Relaxed structures: R-3m CdCl2(0001) on P-3m1 CaZn2P2(0001)

1 cell of CdCl2(0001) on 1 of CaZn2P2(0001), with [11-20] along [11-20]; the film is strained by +4.3% and +4.3% in the plane and −4.3% along its normal. The learned potential PET-MAD placed the film on the substrate, for up to three pairs of terminations. DFT then relaxed up to 6 Å on each side of the interface, with the rest of the substrate held and the rest of the film rigid, and the same atoms of each slab alone.

The interface (4 Ca, 4 Cd, 8 Cl, 8 P and 8 Zn atoms), relaxed in r2SCAN+rVV10:
32
Lattice="4.0037 0 0 -2.0019 3.4673 0 0 0 60.48" pbc="T T F"
Zn 2 1.157 6.748
P -0.003 2.312 7.104
Ca 4.003 0 9.016
P 2.002 1.155 10.787
Zn 0 2.312 11.483
Zn 2.002 1.156 13.291
P 0 2.312 13.996
Ca 0 0 15.782
P 2.002 1.156 17.569
Zn 0 2.312 18.273
Zn 2.002 1.156 20.081
P 0 2.312 20.786
Ca 0 0 22.572
P 2.002 1.156 24.359
Zn 0 2.312 25.064
Zn 2.002 1.156 26.871
P 0.001 2.311 27.567
Ca 0.001 0 29.349
P 2.002 1.157 31.215
Zn 0.001 2.312 31.623
Cl 0.001 2.318 34.439
Cd 0.001 0.007 35.788
Cl 2.003 1.163 37.121
Cl 0 0.009 39.947
Cd 2.002 1.165 41.303
Cl -0.001 2.32 42.658
Cl 2.002 1.165 45.49
Cd 0 2.32 46.846
Cl -0.001 0.009 48.201
Cl -0.002 2.321 51.1
Cd -0.002 0.01 52.451
Cl 1.998 1.164 53.811

The strained slab of R-3m CdCl2(0001) alone (4 Cd and 8 Cl atoms), relaxed in r2SCAN+rVV10:
12
Lattice="4.0037 0 0 -2.0019 3.4673 0 0 0 33.6" pbc="T T F"
Cl -0.005 2.322 7.065
Cd -0.004 0.012 8.424
Cl 1.998 1.166 9.775
Cl 0 0.01 12.671
Cd 2.001 1.166 14.027
Cl -0.001 2.321 15.382
Cl 2.002 1.166 18.215
Cd 0 2.321 19.57
Cl -0.001 0.01 20.926
Cl -0.003 2.322 23.824
Cd -0.002 0.011 25.175
Cl 1.998 1.165 26.535
